Relaxed crystal structures

B2As (C2/m), relaxed in r2SCAN+rVV10:
{"group": "C2/m", "cell": {"a": 5.14, "b": 18.156, "c": 5.172, "beta": 108.01}, "sites": [["B", "4i", 0.9831, 0, 0.3308], ["B", "4i", 0.3286, 0, 0.9757], ["B", "8j", 0.2317, 0.0485, 0.2231], ["B", "8j", 0.8938, 0.0789, 0.115], ["As", "4h", 0, 0.6112, 0.5], ["As", "8j", 0.7978, 0.1766, 0.2856]]}

B2As (Fddd), relaxed in r2SCAN+rVV10:
{"group": "Fddd", "origin": 1, "cell": {"a": 6.052, "b": 8.344, "c": 36.394}, "sites": [["B", "32h", 0.1546, 0.1751, 0], ["B", "32h", 0.2276, 0.0021, 0.0242], ["B", "32h", 0.9966, 0.1106, 0.0394], ["As", "16g", 0, 0, 0.5556], ["As", "32h", 0.9593, 0.2435, 0.0882]]}
